Relaxed structures from a DFT study of the C40 VSi2(0001) / 2.8 O atoms per nm² / C40 VSi2(0001) junction

They can include metastable forms and reference structures, such as a clean host or a free molecule. Learned potentials proposed many of the starting structures, and made any amorphous part.

One of the parted halves (2 O, 40 Si and 20 V atoms), relaxed in r2SCAN with the first 24 atoms held:
62
Lattice="9.0595 0 0 -4.5298 7.8458 0 0 0 33" pbc="T T F"
V 0.037 0.003 23.559
V 4.566 0.003 23.559
Si 2.328 1.326 23.559
Si 6.858 1.326 23.559
Si 0.01 2.603 23.559
Si 4.539 2.603 23.559
V -2.228 3.926 23.559
V 2.301 3.926 23.559
Si 0.063 5.249 23.559
Si 4.593 5.249 23.559
Si -2.255 6.526 23.559
Si 2.274 6.526 23.559
Si 3.434 0.688 25.668
Si 7.964 0.688 25.668
V 1.169 1.965 25.668
V 5.699 1.965 25.668
Si -1.096 3.241 25.668
Si 3.434 3.241 25.668
Si 1.169 4.611 25.668
Si 5.699 4.611 25.668
V -1.096 5.887 25.668
V 3.434 5.887 25.668
Si -3.361 7.164 25.668
Si 1.169 7.164 25.668
O 0.596 1.429 16.091
O -1.81 7.8 16.351
Si 2.236 1.498 17.032
Si 0.036 2.761 17.128
Si 4.489 5.29 17.131
Si 6.724 1.291 17.205
Si 4.593 2.618 17.174
Si 0.052 5.239 17.152
Si -2.24 6.313 17.184
Si 2.32 6.584 17.191
V 4.571 0.015 17.337
V 9.029 0.005 17.28
V -2.213 3.862 17.297
V 2.322 3.991 17.376
Si 3.414 0.715 19.321
Si 7.948 0.705 19.323
V 1.185 1.973 19.316
Si -1.093 3.218 19.348
Si 3.451 3.238 19.343
Si 5.697 4.619 19.305
Si -3.347 7.163 19.29
Si 1.175 7.159 19.347
V 5.7 1.959 19.387
Si 1.145 4.623 19.357
V -1.098 5.899 19.356
V 3.421 5.866 19.36
Si 0.017 1.317 21.44
Si 2.319 2.607 21.441
Si -2.262 5.242 21.445
Si 4.598 6.534 21.44
V -2.236 7.844 21.442
V 6.831 0.006 21.456
Si 4.529 1.319 21.452
Si 6.859 2.607 21.461
V 0.032 3.926 21.457
V 4.569 3.928 21.453
Si 2.275 5.247 21.456
Si 0.055 6.532 21.455

One of the parted halves (1 O, 40 Si and 20 V atoms), relaxed in r2SCAN with the first 24 atoms held:
61
Lattice="9.0595 0 0 -4.5298 7.8458 0 0 0 33" pbc="T T F"
Si 3.397 0.685 6.5
Si 7.927 0.685 6.5
V 1.132 1.961 6.5
V 5.662 1.961 6.5
Si -1.132 3.238 6.5
Si 3.397 3.238 6.5
Si 1.132 4.608 6.5
Si 5.662 4.608 6.5
V -1.132 5.884 6.5
V 3.397 5.884 6.5
Si -3.397 7.161 6.5
Si 1.132 7.161 6.5
V 2.265 0 8.609
V 6.795 0 8.609
Si -0.027 1.323 8.609
Si 4.503 1.323 8.609
Si 2.292 2.6 8.609
Si 6.822 2.6 8.609
V 0 3.923 8.609
V 4.53 3.923 8.609
Si -2.292 5.246 8.609
Si 2.238 5.246 8.609
Si 0.027 6.523 8.609
Si 4.557 6.523 8.609
V 9.058 0 10.713
Si 2.285 1.318 10.716
Si 6.821 1.319 10.712
Si -0.026 2.612 10.728
Si 4.502 2.604 10.712
V 2.257 3.925 10.718
V 6.793 3.919 10.723
Si 0.029 5.238 10.728
Si 4.557 5.238 10.72
Si -2.287 6.524 10.713
Si 2.234 6.528 10.719
V 0.007 7.845 10.712
Si 3.42 0.695 12.811
Si 7.938 0.707 12.821
V 1.148 1.93 12.833
V 5.661 1.973 12.805
Si 3.386 3.238 12.808
V -1.139 5.907 12.818
V 3.397 5.887 12.809
Si -3.414 7.148 12.815
Si -1.144 3.221 12.862
Si 1.144 4.619 12.863
Si 5.664 4.608 12.857
Si 1.142 7.164 12.858
V -2.187 7.739 14.782
V 6.84 0.064 14.864
V -0.003 3.904 14.889
V 4.446 3.928 14.853
Si 0.096 1.166 15.021
Si 4.578 1.232 15.005
Si 2.327 2.52 15.004
Si 6.662 2.667 15.003
Si -2.198 5.2 15.02
Si 2.302 5.354 14.999
Si 0.003 6.465 15.011
Si 4.549 6.479 15.013
O 0.831 2.498 16.061

One of the parted halves (1 O, 40 Si and 20 V atoms), relaxed in r2SCAN with the first 24 atoms held:
61
Lattice="9.0595 0 0 -4.5298 7.8458 0 0 0 33" pbc="T T F"
V 0.037 0.003 23.559
V 4.566 0.003 23.559
Si 2.328 1.326 23.559
Si 6.858 1.326 23.559
Si 0.01 2.603 23.559
Si 4.539 2.603 23.559
V -2.228 3.926 23.559
V 2.301 3.926 23.559
Si 0.063 5.249 23.559
Si 4.593 5.249 23.559
Si -2.255 6.526 23.559
Si 2.274 6.526 23.559
Si 3.434 0.688 25.668
Si 7.964 0.688 25.668
V 1.169 1.965 25.668
V 5.699 1.965 25.668
Si -1.096 3.241 25.668
Si 3.434 3.241 25.668
Si 1.169 4.611 25.668
Si 5.699 4.611 25.668
V -1.096 5.887 25.668
V 3.434 5.887 25.668
Si -3.361 7.164 25.668
Si 1.169 7.164 25.668
O 3.141 5.351 16.104
Si 0.104 2.648 17.149
Si 2.306 1.384 17.157
Si 6.852 1.368 17.156
Si 4.605 2.496 17.17
Si -0.093 5.182 17.165
Si 4.626 5.317 17.167
Si -2.181 6.618 17.164
Si 2.397 6.677 17.15
V 2.298 3.945 17.277
V 6.752 3.922 17.315
V 0.083 7.787 17.304
V 0.116 0.111 17.386
Si 3.443 0.684 19.309
V 1.163 1.939 19.35
Si -1.093 3.239 19.312
Si 3.445 3.229 19.305
Si 1.158 4.626 19.305
V 3.45 5.917 19.334
Si 1.179 7.141 19.347
Si 7.948 0.698 19.354
V 5.699 1.96 19.359
Si 5.689 4.609 19.361
V -1.097 5.874 19.362
Si -3.338 7.151 19.357
Si 4.535 1.32 21.448
Si 2.33 2.61 21.44
Si 6.859 2.611 21.448
V 0.035 3.93 21.445
Si 2.276 5.237 21.44
V 2.308 0.004 21.455
V 6.829 0.003 21.455
Si 0.014 1.324 21.454
V 4.558 3.924 21.45
Si -2.256 5.245 21.456
Si 0.062 6.53 21.456
Si 4.585 6.53 21.452

One of the parted halves (2 O, 40 Si and 20 V atoms), relaxed in r2SCAN with the first 24 atoms held:
62
Lattice="9.0595 0 0 -4.5298 7.8458 0 0 0 33" pbc="T T F"
Si 3.397 0.685 6.5
Si 7.927 0.685 6.5
V 1.132 1.961 6.5
V 5.662 1.961 6.5
Si -1.132 3.238 6.5
Si 3.397 3.238 6.5
Si 1.132 4.608 6.5
Si 5.662 4.608 6.5
V -1.132 5.884 6.5
V 3.397 5.884 6.5
Si -3.397 7.161 6.5
Si 1.132 7.161 6.5
V 2.265 0 8.609
V 6.795 0 8.609
Si -0.027 1.323 8.609
Si 4.503 1.323 8.609
Si 2.292 2.6 8.609
Si 6.822 2.6 8.609
V 0 3.923 8.609
V 4.53 3.923 8.609
Si -2.292 5.246 8.609
Si 2.238 5.246 8.609
Si 0.027 6.523 8.609
Si 4.557 6.523 8.609
Si 2.281 1.322 10.715
Si 6.811 1.322 10.715
Si -0.028 2.607 10.724
Si 4.501 2.607 10.724
V 2.255 3.921 10.719
V 6.785 3.921 10.719
Si 0.023 5.238 10.724
Si 4.553 5.238 10.724
Si -2.294 6.525 10.716
Si 2.236 6.525 10.716
V 0 7.843 10.709
V 4.529 7.843 10.709
Si 3.419 0.712 12.81
Si 7.949 0.712 12.81
V 1.144 1.957 12.833
V 5.674 1.957 12.833
Si -1.142 3.233 12.836
Si 3.388 3.233 12.837
V -1.143 5.912 12.814
V 3.387 5.912 12.814
Si -3.402 7.162 12.832
Si 1.127 7.162 12.832
Si 1.14 4.62 12.856
Si 5.669 4.621 12.856
V -2.176 7.79 14.806
V 2.353 7.789 14.806
V -0.028 3.897 14.888
V 4.503 3.896 14.888
Si 0.075 1.161 15.037
Si 4.607 1.16 15.037
Si 2.228 2.567 15.018
Si 6.76 2.564 15.018
Si -2.19 5.25 14.993
Si 2.34 5.248 14.993
Si 0.023 6.452 15.014
Si 4.553 6.452 15.014
O 0.725 2.467 16.096
O 5.255 2.467 16.096

One of the parted halves (2 O, 40 Si and 20 V atoms), relaxed in r2SCAN with the first 24 atoms held:
62
Lattice="9.0595 0 0 -4.5298 7.8458 0 0 0 33" pbc="T T F"
Si 3.397 0.685 6.5
Si 7.927 0.685 6.5
V 1.132 1.961 6.5
V 5.662 1.961 6.5
Si -1.132 3.238 6.5
Si 3.397 3.238 6.5
Si 1.132 4.608 6.5
Si 5.662 4.608 6.5
V -1.132 5.884 6.5
V 3.397 5.884 6.5
Si -3.397 7.161 6.5
Si 1.132 7.161 6.5
V 2.265 0 8.609
V 6.795 0 8.609
Si -0.027 1.323 8.609
Si 4.503 1.323 8.609
Si 2.292 2.6 8.609
Si 6.822 2.6 8.609
V 0 3.923 8.609
V 4.53 3.923 8.609
Si -2.292 5.246 8.609
Si 2.238 5.246 8.609
Si 0.027 6.523 8.609
Si 4.557 6.523 8.609
V 0.001 0.003 10.712
Si 2.302 1.316 10.716
Si 6.815 1.314 10.728
Si -0.028 2.604 10.707
Si 4.513 2.604 10.726
V -2.26 3.923 10.711
V 2.263 3.925 10.715
Si 0.034 5.239 10.723
Si 4.557 5.244 10.712
Si -2.282 6.529 10.713
Si 2.234 6.531 10.728
V 0.008 7.842 10.726
Si 3.418 0.712 12.846
Si 7.943 0.702 12.846
V 1.131 1.955 12.782
Si -1.135 3.215 12.82
Si 3.381 3.235 12.825
Si 5.688 4.62 12.81
V -1.13 5.895 12.812
V 3.411 5.862 12.808
Si -3.403 7.156 12.821
V 5.647 1.97 12.852
Si 1.135 4.616 12.863
Si 1.119 7.16 12.878
V 2.26 0.015 14.831
V 4.508 3.993 14.791
V 6.858 0.006 14.889
V -0.016 3.86 14.871
Si 0.106 1.29 14.964
Si 2.239 2.618 14.995
Si 6.795 2.761 15.039
Si -2.28 5.238 15.015
Si 2.341 5.291 15.038
Si 0.012 6.312 14.984
Si 4.51 6.585 14.978
Si 4.591 1.496 15.131
O -0.418 7.797 15.816
O 6.231 1.432 16.077

One of the parted halves (40 Si and 20 V atoms), relaxed in r2SCAN with the first 24 atoms held:
60
Lattice="9.0595 0 0 -4.5298 7.8458 0 0 0 33" pbc="T T F"
V 0.037 0.003 23.559
V 4.566 0.003 23.559
Si 2.328 1.326 23.559
Si 6.858 1.326 23.559
Si 0.01 2.603 23.559
Si 4.539 2.603 23.559
V -2.228 3.926 23.559
V 2.301 3.926 23.559
Si 0.063 5.249 23.559
Si 4.593 5.249 23.559
Si -2.255 6.526 23.559
Si 2.274 6.526 23.559
Si 3.434 0.688 25.668
Si 7.964 0.688 25.668
V 1.169 1.965 25.668
V 5.699 1.965 25.668
Si -1.096 3.241 25.668
Si 3.434 3.241 25.668
Si 1.169 4.611 25.668
Si 5.699 4.611 25.668
V -1.096 5.887 25.668
V 3.434 5.887 25.668
Si -3.361 7.164 25.668
Si 1.169 7.164 25.668
Si 2.269 1.326 17.175
Si 6.774 1.292 17.172
Si 0.102 2.627 17.175
Si 4.607 2.598 17.173
Si -0.01 5.228 17.17
Si 4.543 5.253 17.175
Si -2.192 6.508 17.172
Si 2.354 6.543 17.173
V 0.042 0.005 17.306
V -2.224 3.912 17.31
V 2.314 3.933 17.31
V 0.032 7.837 17.313
Si 3.434 0.692 19.329
Si 7.965 0.693 19.325
Si -1.086 3.23 19.327
Si 3.444 3.233 19.328
Si 1.17 4.616 19.326
Si 5.701 4.613 19.326
Si -3.352 7.156 19.325
Si 1.178 7.155 19.327
V 1.175 1.964 19.364
V 5.704 1.959 19.362
V -1.091 5.884 19.361
V 3.44 5.885 19.361
V 2.305 0.003 21.449
V 6.835 0.003 21.449
V 0.041 3.925 21.449
V 4.571 3.926 21.449
Si 0.012 1.319 21.452
Si 4.542 1.319 21.452
Si 2.334 2.61 21.452
Si 6.863 2.609 21.451
Si -2.253 5.242 21.452
Si 2.277 5.243 21.451
Si 0.068 6.532 21.451
Si 4.598 6.532 21.451

One of the parted halves (40 Si and 20 V atoms), relaxed in r2SCAN with the first 24 atoms held:
60
Lattice="9.0595 0 0 -4.5298 7.8458 0 0 0 33" pbc="T T F"
Si 3.397 0.685 6.5
Si 7.927 0.685 6.5
V 1.132 1.961 6.5
V 5.662 1.961 6.5
Si -1.132 3.238 6.5
Si 3.397 3.238 6.5
Si 1.132 4.608 6.5
Si 5.662 4.608 6.5
V -1.132 5.884 6.5
V 3.397 5.884 6.5
Si -3.397 7.161 6.5
Si 1.132 7.161 6.5
V 2.265 0 8.609
V 6.795 0 8.609
Si -0.027 1.323 8.609
Si 4.503 1.323 8.609
Si 2.292 2.6 8.609
Si 6.822 2.6 8.609
V 0 3.923 8.609
V 4.53 3.923 8.609
Si -2.292 5.246 8.609
Si 2.238 5.246 8.609
Si 0.027 6.523 8.609
Si 4.557 6.523 8.609
V 0.001 0 10.718
V 4.531 0 10.719
Si 2.294 1.317 10.717
Si 6.824 1.317 10.716
Si -0.027 2.607 10.717
Si 4.503 2.607 10.717
V -2.264 3.923 10.718
V 2.266 3.923 10.719
Si 0.03 5.239 10.717
Si 4.559 5.24 10.716
Si -2.291 6.53 10.716
Si 2.239 6.53 10.717
Si 3.406 0.697 12.843
Si 7.935 0.695 12.84
V 1.136 1.967 12.806
V 5.666 1.967 12.806
Si -1.133 3.236 12.841
Si 3.397 3.236 12.841
Si 1.141 4.62 12.843
Si 5.671 4.619 12.84
V -1.129 5.89 12.805
V 3.402 5.889 12.808
Si -3.396 7.159 12.84
Si 1.131 7.158 12.841
V 2.267 0.007 14.859
V 6.798 0 14.856
V 0.004 3.926 14.859
V 4.537 3.927 14.856
Si 0.042 1.322 14.994
Si 4.582 1.322 14.998
Si 2.224 2.614 14.996
Si 6.759 2.604 14.995
Si -2.219 5.24 14.993
Si 2.318 5.233 14.998
Si -0.045 6.54 14.994
Si 4.493 6.54 14.993

One of the parted halves (2 O, 40 Si and 20 V atoms), relaxed in r2SCAN with the first 24 atoms held:
62
Lattice="9.0595 0 0 -4.5298 7.8458 0 0 0 33" pbc="T T F"
V 0.037 0.003 23.559
V 4.566 0.003 23.559
Si 2.328 1.326 23.559
Si 6.858 1.326 23.559
Si 0.01 2.603 23.559
Si 4.539 2.603 23.559
V -2.228 3.926 23.559
V 2.301 3.926 23.559
Si 0.063 5.249 23.559
Si 4.593 5.249 23.559
Si -2.255 6.526 23.559
Si 2.274 6.526 23.559
Si 3.434 0.688 25.668
Si 7.964 0.688 25.668
V 1.169 1.965 25.668
V 5.699 1.965 25.668
Si -1.096 3.241 25.668
Si 3.434 3.241 25.668
Si 1.169 4.611 25.668
Si 5.699 4.611 25.668
V -1.096 5.887 25.668
V 3.434 5.887 25.668
Si -3.361 7.164 25.668
Si 1.169 7.164 25.668
O 5.535 1.201 16.097
O 3.191 2.271 16.395
Si 4.779 2.666 17.038
Si 6.966 1.352 17.133
Si 0.046 2.648 17.142
Si -2.143 6.489 17.119
Si 2.112 1.131 17.193
Si 4.544 5.222 17.166
Si 0.054 5.251 17.195
Si 2.348 6.43 17.198
V 2.313 3.914 17.342
V 0.061 7.793 17.281
V 4.489 7.805 17.317
V -2.166 3.97 17.371
Si 3.433 0.695 19.291
V 5.696 1.983 19.313
Si 3.464 3.241 19.328
Si 1.166 4.607 19.347
Si 5.687 4.626 19.337
Si -3.345 7.148 19.311
Si 1.19 7.148 19.319
Si 7.952 0.687 19.358
V 1.168 1.952 19.357
Si -1.074 3.217 19.354
V -1.101 5.862 19.36
V 3.433 5.888 19.38
V 2.305 0.009 21.441
Si 4.537 1.316 21.434
Si 2.334 2.607 21.445
Si 6.844 2.604 21.446
V 4.565 3.927 21.449
Si 0.062 6.534 21.445
V 6.826 0 21.454
Si 0.009 1.323 21.453
V 0.035 3.925 21.457
Si -2.256 5.244 21.455
Si 2.273 5.243 21.46
Si 4.6 6.539 21.454

One of the parted halves (2 O, 48 Si and 24 V atoms), relaxed in r2SCAN with the first 24 atoms held:
74
Lattice="9.0595 0 0 -4.5298 7.8458 0 0 0 33" pbc="T T F"
Si 3.397 0.685 6.5
Si 7.927 0.685 6.5
V 1.132 1.961 6.5
V 5.662 1.961 6.5
Si -1.132 3.238 6.5
Si 3.397 3.238 6.5
Si 1.132 4.608 6.5
Si 5.662 4.608 6.5
V -1.132 5.884 6.5
V 3.397 5.884 6.5
Si -3.397 7.161 6.5
Si 1.132 7.161 6.5
V 2.265 0 8.609
V 6.795 0 8.609
Si -0.027 1.323 8.609
Si 4.503 1.323 8.609
Si 2.292 2.6 8.609
Si 6.822 2.6 8.609
V 0 3.923 8.609
V 4.53 3.923 8.609
Si -2.292 5.246 8.609
Si 2.238 5.246 8.609
Si 0.027 6.523 8.609
Si 4.557 6.523 8.609
V 0 -0.001 10.716
V 4.526 0 10.715
Si 2.29 1.324 10.721
Si 6.823 1.319 10.72
Si -0.027 2.599 10.72
Si 4.509 2.597 10.712
V -2.263 3.922 10.714
V 2.264 3.924 10.709
Si 0.023 5.247 10.717
Si 4.555 5.245 10.716
Si -2.294 6.525 10.722
Si 2.238 6.522 10.717
Si 3.396 0.673 12.843
Si 7.934 0.683 12.84
V 1.122 1.955 12.833
V 5.665 1.96 12.823
Si -1.145 3.235 12.836
Si 3.392 3.233 12.806
Si 1.133 4.596 12.822
Si 5.678 4.613 12.822
V -1.134 5.88 12.829
V 3.398 5.881 12.82
Si -3.406 7.17 12.845
Si 1.124 7.157 12.83
Si 4.511 1.334 14.937
Si 2.299 2.589 14.918
V 0.005 3.914 14.928
V 4.522 3.92 14.87
Si 2.232 5.261 14.929
Si 0.02 6.492 14.947
V 2.247 7.841 14.92
V 2.27 0.012 14.974
Si -0.016 1.327 14.984
Si 6.826 2.588 14.971
Si -2.314 5.279 14.961
Si 4.555 6.496 14.969
V 2.273 3.914 16.925
V 0.031 7.829 16.934
V 6.759 3.96 16.973
V 4.502 7.765 17.041
Si 2.538 1.374 17.091
Si -0.206 2.663 17.098
Si 4.598 2.654 17.095
Si 4.466 5.095 17.061
Si -0.016 5.222 17.141
Si 2.298 6.53 17.083
Si 6.792 1.201 17.154
Si -2.152 6.519 17.254
O 1.308 2.314 17.921
O -3.293 7.274 18.274

One of the parted halves (32 Si and 16 V atoms), relaxed in r2SCAN with the first 24 atoms held:
48
Lattice="9.0595 0 0 -4.5298 7.8458 0 0 0 33" pbc="T T F"
V 0.037 0.003 23.559
V 4.566 0.003 23.559
Si 2.328 1.326 23.559
Si 6.858 1.326 23.559
Si 0.01 2.603 23.559
Si 4.539 2.603 23.559
V -2.228 3.926 23.559
V 2.301 3.926 23.559
Si 0.063 5.249 23.559
Si 4.593 5.249 23.559
Si -2.255 6.526 23.559
Si 2.274 6.526 23.559
Si 3.434 0.688 25.668
Si 7.964 0.688 25.668
V 1.169 1.965 25.668
V 5.699 1.965 25.668
Si -1.096 3.241 25.668
Si 3.434 3.241 25.668
Si 1.169 4.611 25.668
Si 5.699 4.611 25.668
V -1.096 5.887 25.668
V 3.434 5.887 25.668
Si -3.361 7.164 25.668
Si 1.169 7.164 25.668
Si 3.412 0.625 19.287
Si 7.941 0.608 19.288
Si -1.074 3.317 19.286
Si 3.454 3.298 19.288
Si 1.153 4.53 19.287
Si 5.68 4.549 19.286
Si -3.334 7.219 19.285
Si 1.191 7.239 19.288
V 1.166 1.955 19.422
V 5.7 1.969 19.42
V -1.09 5.89 19.422
V 3.434 5.875 19.422
Si 0.002 1.327 21.44
Si 4.535 1.328 21.44
Si 2.331 2.601 21.44
Si 6.864 2.602 21.44
Si -2.259 5.251 21.439
Si 2.268 5.25 21.441
Si 0.069 6.526 21.442
Si 4.597 6.524 21.439
V 2.301 0.004 21.472
V 6.83 0.003 21.476
V 0.035 3.927 21.474
V 4.564 3.927 21.472

One of the parted halves (2 O, 48 Si and 24 V atoms, net moment 4.5 μB), relaxed in r2SCAN with the first 24 atoms held:
74
Lattice="9.0595 0 0 -4.5298 7.8458 0 0 0 33" pbc="T T F"
Si 3.397 0.685 6.5
Si 7.927 0.685 6.5
V 1.132 1.961 6.5
V 5.662 1.961 6.5
Si -1.132 3.238 6.5
Si 3.397 3.238 6.5
Si 1.132 4.608 6.5
Si 5.662 4.608 6.5
V -1.132 5.884 6.5
V 3.397 5.884 6.5
Si -3.397 7.161 6.5
Si 1.132 7.161 6.5
V 2.265 0 8.609
V 6.795 0 8.609
Si -0.027 1.323 8.609
Si 4.503 1.323 8.609
Si 2.292 2.6 8.609
Si 6.822 2.6 8.609
V 0 3.923 8.609
V 4.53 3.923 8.609
Si -2.292 5.246 8.609
Si 2.238 5.246 8.609
Si 0.027 6.523 8.609
Si 4.557 6.523 8.609
V -0.001 0 10.719
V 4.527 0 10.719
Si 2.291 1.323 10.725
Si 6.824 1.319 10.724
Si -0.027 2.601 10.723
Si 4.507 2.598 10.716
V -2.263 3.922 10.718
V 2.264 3.924 10.712
Si 0.025 5.247 10.721
Si 4.555 5.245 10.719
Si -2.295 6.526 10.725
Si 2.236 6.524 10.722
Si 3.394 0.674 12.847
Si 7.934 0.685 12.844
V 1.126 1.958 12.836
V 5.664 1.962 12.826
Si -1.142 3.237 12.839
Si 3.394 3.234 12.813
Si 1.132 4.601 12.828
Si 5.676 4.615 12.826
V -1.131 5.883 12.831
V 3.399 5.884 12.823
Si -3.402 7.169 12.85
Si 1.125 7.159 12.837
Si 4.513 1.324 14.939
Si 2.298 2.6 14.921
V 0.003 3.922 14.936
V 4.532 3.915 14.88
Si 2.235 5.264 14.928
V 2.258 7.838 14.928
V 2.261 0.012 14.982
Si -0.011 1.328 14.983
Si 6.826 2.587 14.968
Si -2.307 5.277 14.958
Si 0.018 6.504 14.957
Si 4.557 6.497 14.967
V 2.261 3.923 16.957
V 6.752 3.954 16.996
V 0.031 7.84 16.995
V 4.49 7.773 17.041
Si 6.802 1.204 17.148
Si 2.498 1.371 17.071
Si 4.598 2.65 17.07
Si -0.209 2.658 17.087
Si 4.47 5.101 17.062
Si -0.041 5.222 17.119
Si 2.306 6.53 17.079
Si -2.204 6.531 17.225
O 1.295 2.318 17.932
O -3.298 7.302 18.282

One of the parted halves (32 Si and 16 V atoms, net moment 13.9 μB), relaxed in r2SCAN with the first 24 atoms held:
48
Lattice="9.0595 0 0 -4.5298 7.8458 0 0 0 33" pbc="T T F"
V 0.037 0.003 23.559
V 4.566 0.003 23.559
Si 2.328 1.326 23.559
Si 6.858 1.326 23.559
Si 0.01 2.603 23.559
Si 4.539 2.603 23.559
V -2.228 3.926 23.559
V 2.301 3.926 23.559
Si 0.063 5.249 23.559
Si 4.593 5.249 23.559
Si -2.255 6.526 23.559
Si 2.274 6.526 23.559
Si 3.434 0.688 25.668
Si 7.964 0.688 25.668
V 1.169 1.965 25.668
V 5.699 1.965 25.668
Si -1.096 3.241 25.668
Si 3.434 3.241 25.668
Si 1.169 4.611 25.668
Si 5.699 4.611 25.668
V -1.096 5.887 25.668
V 3.434 5.887 25.668
Si -3.361 7.164 25.668
Si 1.169 7.164 25.668
Si 3.409 0.632 19.293
Si 7.938 0.632 19.292
Si -1.07 3.298 19.292
Si 3.459 3.297 19.293
Si 1.143 4.555 19.292
Si 5.674 4.555 19.293
Si -3.336 7.22 19.293
Si 1.195 7.221 19.292
V 1.169 1.964 19.379
V 5.699 1.965 19.379
V -1.096 5.888 19.379
V 3.434 5.887 19.379
Si 0.004 1.321 21.44
Si 4.534 1.321 21.44
Si 2.334 2.609 21.44
Si 6.864 2.609 21.44
Si -2.26 5.244 21.44
Si 2.269 5.244 21.44
Si 0.069 6.532 21.44
Si 4.599 6.532 21.44
V 2.302 0.003 21.459
V 6.831 0.003 21.459
V 0.037 3.926 21.459
V 4.567 3.926 21.459
